Relaxed surfaces of HfSb2O5 (Pbcn)

Miller indices refer to the conventional cell with roughly a = 7.5 Å, b = 10.9 Å, c = 5.9 Å. A slab's termination, or an adsorbate's site, needn't be the most stable one. Unless it was free, the lattice is the bulk crystal's, which may come from another functional.

A (001) slab (8 Hf, 40 O and 16 Sb atoms), relaxed in r2SCAN:
64
Lattice="7.4091 0 0 0 10.7926 0 0 0 27.4492" pbc="T T F"
Sb 4.97 1.632 7.417
Sb 6.144 7.028 7.417
O 6.501 0.678 8.143
O 4.613 6.074 8.143
O 3.492 0.79 8.415
O 0.212 6.186 8.415
O 4.996 3.178 8.634
O 6.118 8.574 8.634
Hf 3.761 4.672 9.252
Hf 7.352 10.069 9.252
O 2.296 3.279 9.368
O 1.409 8.676 9.368
Sb 2.941 1.605 10.14
Sb 0.763 7.001 10.14
O 1.174 0.618 10.347
O 2.53 6.014 10.347
Sb 6.645 3.832 10.737
Sb 4.469 9.228 10.737
O 4.731 4.639 11.01
O 6.383 10.035 11.01
O 6.254 2.128 11.592
O 4.86 7.525 11.592
Hf 0.185 0.73 12.219
Hf 3.52 6.127 12.219
O 7.334 4.682 12.39
O 3.78 10.078 12.39
O 1.403 2.188 12.732
O 2.301 7.584 12.732
O 2.615 4.708 13.531
O 1.09 10.104 13.531
Sb 4.558 1.669 13.569
Sb 6.555 7.065 13.569
O 6.32 0.688 13.918
Sb 0.854 3.727 13.881
O 4.794 6.084 13.918
Sb 2.851 9.124 13.881
O 5.108 3.209 14.717
O 6.006 8.605 14.717
O 3.629 0.714 15.059
O 0.076 6.11 15.059
Hf 3.889 4.666 15.231
Hf 7.224 10.062 15.231
O 2.549 3.268 15.857
O 1.155 8.664 15.857
O 1.026 0.757 16.439
O 2.678 6.154 16.439
Sb 2.94 1.565 16.712
Sb 0.764 6.961 16.712
O 4.879 4.779 17.102
O 6.235 10.175 17.102
Sb 6.646 3.791 17.309
Sb 4.468 9.188 17.309
O 6.001 2.117 18.081
O 5.113 7.513 18.081
Hf 0.057 0.724 18.197
Hf 3.648 6.12 18.197
O 1.291 2.219 18.816
O 2.413 7.615 18.816
O 7.197 4.607 19.035
O 3.917 10.003 19.035
O 2.796 4.719 19.306
O 0.909 10.115 19.306
Sb 1.265 3.765 20.033
Sb 2.439 9.161 20.033

A (101) slab (12 Hf, 60 O and 24 Sb atoms), relaxed in r2SCAN:
96
Lattice="9.7064 0 0 0 10.7926 0 0 0 30.3806" pbc="T T F"
Sb 5.991 3.76 7.896
O 4.844 2.19 8.15
Sb 1.68 1.633 8.415
O 9.672 0.701 8.542
O 7.834 3.2 8.724
O 6.832 0.388 9.123
O 5.128 4.706 9.335
O 1.054 6.093 9.293
O 0.915 3.127 9.401
Hf 9.348 4.75 9.489
O 7.773 5.907 9.51
Sb 2.71 7.089 9.573
Hf 5.008 0.885 9.679
Sb 8.313 1.47 9.767
O 2.781 0.763 9.89
O 1.918 8.689 10.39
O 5.452 2.271 10.905
Sb 4.302 3.924 10.996
O 6.07 7.747 11.092
Sb 8.984 9.255 11.055
O 4.638 10.194 11.132
O 3.164 6.294 11.333
O 9.043 4.624 11.447
Hf 7.246 6.229 11.382
Hf 2.598 10.148 11.593
O 8.742 7.539 11.941
O 5.762 4.848 11.979
O 7.471 10.133 12.005
O 0.599 10.131 12.342
Sb 5.785 9.144 12.45
Sb 0.875 3.819 12.483
O 9.674 2.142 12.83
O 3.217 8.735 12.903
Sb 2.428 6.971 13.094
O 2.617 0.758 13.232
Sb 7.159 1.72 13.343
O 4.195 3.341 13.425
O 7.107 6.157 13.661
O 5.508 0.705 13.859
Hf 0.643 0.68 14.065
Hf 5.569 4.774 14.061
O 0.391 4.696 14.161
O 3.869 6.107 14.238
Sb 3.908 1.704 14.497
Sb 8.682 7.101 14.486
O 6.762 3.256 14.583
O 8.315 0.728 14.718
O 7.568 8.636 15.133
O 1.297 2.156 15.248
O 0.55 10.064 15.662
O 2.103 7.536 15.798
Sb 0.183 3.691 15.895
Sb 4.957 9.089 15.883
O 4.996 4.686 16.143
O 8.474 6.097 16.219
Hf 3.296 6.019 16.32
Hf 8.222 10.113 16.316
O 3.357 10.088 16.521
O 1.758 4.635 16.72
O 4.67 7.451 16.955
Sb 1.706 9.072 17.038
O 6.248 10.035 17.149
Sb 6.437 3.821 17.286
O 5.648 2.058 17.478
O 8.897 8.65 17.551
Sb 3.08 1.648 17.931
Sb 7.991 6.974 17.897
O 8.266 0.662 18.039
O 1.394 0.66 18.376
O 0.123 3.253 18.44
O 3.103 5.944 18.402
Hf 6.267 0.645 18.787
O 9.529 6.168 18.934
O 5.701 4.499 19.048
Hf 1.619 4.563 18.998
O 4.227 0.598 19.249
Sb 9.588 1.538 19.325
O 2.796 3.046 19.289
Sb 4.563 6.868 19.385
O 3.413 8.522 19.476
O 6.947 2.103 19.99
O 6.084 10.029 20.49
Sb 0.552 9.323 20.614
Hf 3.857 9.907 20.702
Sb 6.155 3.704 20.808
O 1.092 4.886 20.871
Hf 9.223 6.042 20.892
O 3.737 6.087 21.045
O 7.95 7.666 20.98
O 7.811 4.699 21.088
O 2.033 10.405 21.258
O 1.031 7.593 21.657
O 8.9 10.092 21.839
Sb 7.185 9.16 21.966
O 4.021 8.603 22.231
Sb 2.874 7.033 22.484
